Relaxed crystal structures

NbV2Ga (P42/mmc), relaxed in r2SCAN:
{"group": "P4_2/mmc", "cell": {"a": 4.966, "c": 4.984}, "sites": [["Nb", "2e", 0, 0, 0.25], ["V", "4k", 0.251, 0.5, 0.5], ["Ga", "2c", 0, 0.5, 0]]}

NbV2Ga (Fm-3m), relaxed in r2SCAN:
{"group": "Fm-3m", "cell": {"a": 6.245}, "sites": [["Ga", "4a", 0, 0, 0], ["Nb", "4b", 0.5, 0.5, 0.5], ["V", "8c", 0.25, 0.25, 0.25]]}

TiNbVSn (Pmmm), relaxed in r2SCAN:
{"group": "Pmmm", "cell": {"a": 5.202, "b": 5.22, "c": 5.18}, "sites": [["Sn", "1a", 0, 0, 0], ["Sn", "1h", 0.5, 0.5, 0.5], ["Ti", "2j", 0.2517, 0, 0.5], ["V", "2o", 0.5, 0.2463, 0], ["Nb", "2r", 0, 0.5, 0.2523]]}

Nb2VGa (P42/mmc), relaxed in r2SCAN:
{"group": "P4_2/mmc", "cell": {"a": 5.064, "c": 5.098}, "sites": [["V", "2e", 0, 0, 0.25], ["Nb", "4k", 0.2494, 0.5, 0.5], ["Ga", "2c", 0, 0.5, 0]]}

TiNbVSn (P4/nmm), relaxed in r2SCAN:
{"group": "P4/nmm", "origin": 1, "cell": {"a": 4.604, "c": 6.546}, "sites": [["V", "2a", 0, 0, 0], ["Ti", "2b", 0, 0, 0.5], ["Nb", "2c", 0, 0.5, 0.2419], ["Sn", "2c", 0, 0.5, 0.7535]]}

NbVMnH (C2/m), relaxed in PBEsol:
{"group": "C2/m", "cell": {"a": 8.608, "b": 4.951, "c": 5.077, "beta": 125.73}, "sites": [["Mn", "2a", 0, 0, 0], ["Mn", "2c", 0, 0, 0.5], ["V", "4f", 0.25, 0.25, 0.5], ["Nb", "4i", 0.6365, 0, 0.9051], ["H", "4i", 0.3939, 0, 0.4999]]}

ScNb3Mn4Be4 (Pmm2), relaxed in r2SCAN:
{"group": "Pmm2", "cell": {"a": 4.808, "b": 4.924, "c": 6.745}, "sites": [["Sc", "1a", 0, 0, 0.375], ["Nb", "1b", 0, 0.5, 0.6399], ["Nb", "1c", 0.5, 0, 0.1226], ["Nb", "1d", 0.5, 0.5, 0.875], ["Mn", "2e", 0.2515, 0, 0.759], ["Mn", "2f", 0.2509, 0.5, 0.2539], ["Be", "2g", 0, 0.2544, -0.0004], ["Be", "2h", 0.5, 0.2603, 0.5127]]}

ScNb3Mn4Be4 (P-4m2), relaxed in r2SCAN:
{"group": "P-4m2", "cell": {"a": 4.816, "c": 6.789}, "sites": [["Sc", "1a", 0, 0, 0], ["Nb", "1c", 0.5, 0.5, 0.5], ["Nb", "2g", 0, 0.5, 0.2512], ["Mn", "4k", 0.242, 0.5, 0.8687], ["Be", "4j", 0.2458, 0, 0.3895]]}

Nb8V10Sn5SbH2 (Pmmm), relaxed in PBEsol:
{"group": "Pmmm", "cell": {"a": 5.122, "b": 5.125, "c": 15.221}, "sites": [["Sb", "1a", 0, 0, 0], ["Sn", "2q", 0, 0, 0.3359], ["Sn", "2t", 0.5, 0.5, 0.1769], ["Sn", "1h", 0.5, 0.5, 0.5], ["V", "4w", 0.2494, 0, 0.1703], ["V", "2j", 0.2719, 0, 0.5], ["V", "4v", 0.5, 0.2318, 0.3391], ["Nb", "2o", 0.5, 0.2432, 0], ["Nb", "2r", 0, 0.5, 0.0909], ["Nb", "2r", 0, 0.5, 0.2558], ["Nb", "2r", 0, 0.5, 0.4189], ["H", "2k", 0.2444, 0.5, 0]]}

Nb10V14GaSn7H2 (Pmmm), relaxed in r2SCAN:
{"group": "Pmmm", "cell": {"a": 5.188, "b": 5.173, "c": 20.473}, "sites": [["Sn", "1a", 0, 0, 0], ["Sn", "2t", 0.5, 0.5, 0.1345], ["Sn", "2q", 0, 0, 0.2627], ["Sn", "2t", 0.5, 0.5, 0.3804], ["Ga", "1c", 0, 0, 0.5], ["Nb", "2o", 0.5, 0.2443, 0], ["Nb", "2r", 0, 0.5, 0.0699], ["Nb", "4w", 0.2472, 0, 0.1323], ["Nb", "2r", 0, 0.5, 0.1995], ["V", "4v", 0.5, 0.2484, 0.2588], ["V", "2r", 0, 0.5, 0.325], ["V", "4w", 0.2527, 0, 0.3852], ["V", "2r", 0, 0.5, 0.4425], ["V", "2p", 0.5, 0.2345, 0.5], ["H", "2k", 0.2388, 0.5, 0]]}

Nb10V14GaSn7H2 (Cmmm), relaxed in r2SCAN:
{"group": "Cmmm", "cell": {"a": 20.663, "b": 10.279, "c": 5.164}, "sites": [["Ga", "2a", 0, 0, 0], ["Sn", "2b", 0.5, 0, 0], ["Sn", "4g", 0.2557, 0, 0], ["Sn", "8q", 0.1285, 0.2582, 0.5], ["Nb", "8o", 0.1282, 0, 0.2426], ["Nb", "8p", 0.0639, 0.2475, 0], ["Nb", "4j", 0, 0.1341, 0.5], ["V", "8o", 0.3771, 0, 0.2451], ["V", "8p", 0.1893, 0.244, 0], ["V", "4j", 0, 0.381, 0.5], ["V", "8q", 0.2489, 0.1239, 0.5], ["H", "4h", 0.0622, 0, 0.5]]}

Nb10V14InSn7H2 (Cmmm), relaxed in r2SCAN:
{"group": "Cmmm", "cell": {"a": 20.733, "b": 10.313, "c": 5.187}, "sites": [["Sn", "2a", 0, 0, 0], ["In", "2b", 0.5, 0, 0], ["Sn", "4g", 0.2565, 0, 0], ["Sn", "8q", 0.1288, 0.2581, 0.5], ["Nb", "8o", 0.1302, 0, 0.245], ["Nb", "8p", 0.065, 0.2511, 0], ["Nb", "4j", 0, 0.136, 0.5], ["V", "8o", 0.3772, 0, 0.2447], ["V", "8p", 0.1896, 0.2438, 0], ["V", "4j", 0, 0.3818, 0.5], ["V", "8q", 0.2488, 0.1237, 0.5], ["H", "4h", 0.0628, 0, 0.5]]}

Nb10V14GaSn7H2 (Cmmm), relaxed in PBEsol:
{"group": "Cmmm", "cell": {"a": 20.193, "b": 10.085, "c": 5.108}, "sites": [["Ga", "2a", 0, 0, 0], ["Sn", "2b", 0.5, 0, 0], ["Sn", "4g", 0.2591, 0, 0], ["Sn", "8q", 0.1299, 0.2592, 0.5], ["Nb", "8o", 0.1317, 0, 0.2431], ["Nb", "8p", 0.0657, 0.2523, 0], ["Nb", "4j", 0, 0.1361, 0.5], ["V", "8o", 0.3781, 0, 0.2513], ["V", "8p", 0.1907, 0.2441, 0], ["V", "4j", 0, 0.3837, 0.5], ["V", "8q", 0.2508, 0.1163, 0.5], ["H", "4h", 0.0637, 0, 0.5]]}

Nb10V14GaSn7H2 (Pmm2), relaxed in r2SCAN:
{"group": "Pmm2", "cell": {"a": 5.142, "b": 20.542, "c": 5.155}, "sites": [["Ga", "1a", 0, 0, 0.0055], ["Sn", "2h", 0.5, 0.1335, 0.5143], ["Sn", "2g", 0, 0.2491, -0.0169], ["Sn", "2h", 0.5, 0.3788, 0.482], ["Sn", "1b", 0, 0.5, 0.0179], ["Nb", "2e", 0.2391, 0, 0.5061], ["Nb", "2h", 0.5, 0.0681, 0.0073], ["Nb", "2h", 0.5, 0.3153, -0.0112], ["Nb", "2g", 0, 0.125, 0.25], ["Nb", "2g", 0, 0.3767, 0.7415], ["V", "2h", 0.5, 0.1916, 0.0153], ["V", "2h", 0.5, 0.44, -0.0175], ["V", "2g", 0, 0.1209, 0.7559], ["V", "2g", 0, 0.3728, 0.2453], ["V", "4i", 0.2478, 0.2562, 0.4843], ["V", "2f", 0.2443, 0.5, 0.514], ["H", "1c", 0.5, 0, 0.2484], ["H", "1c", 0.5, 0, 0.7658]]}
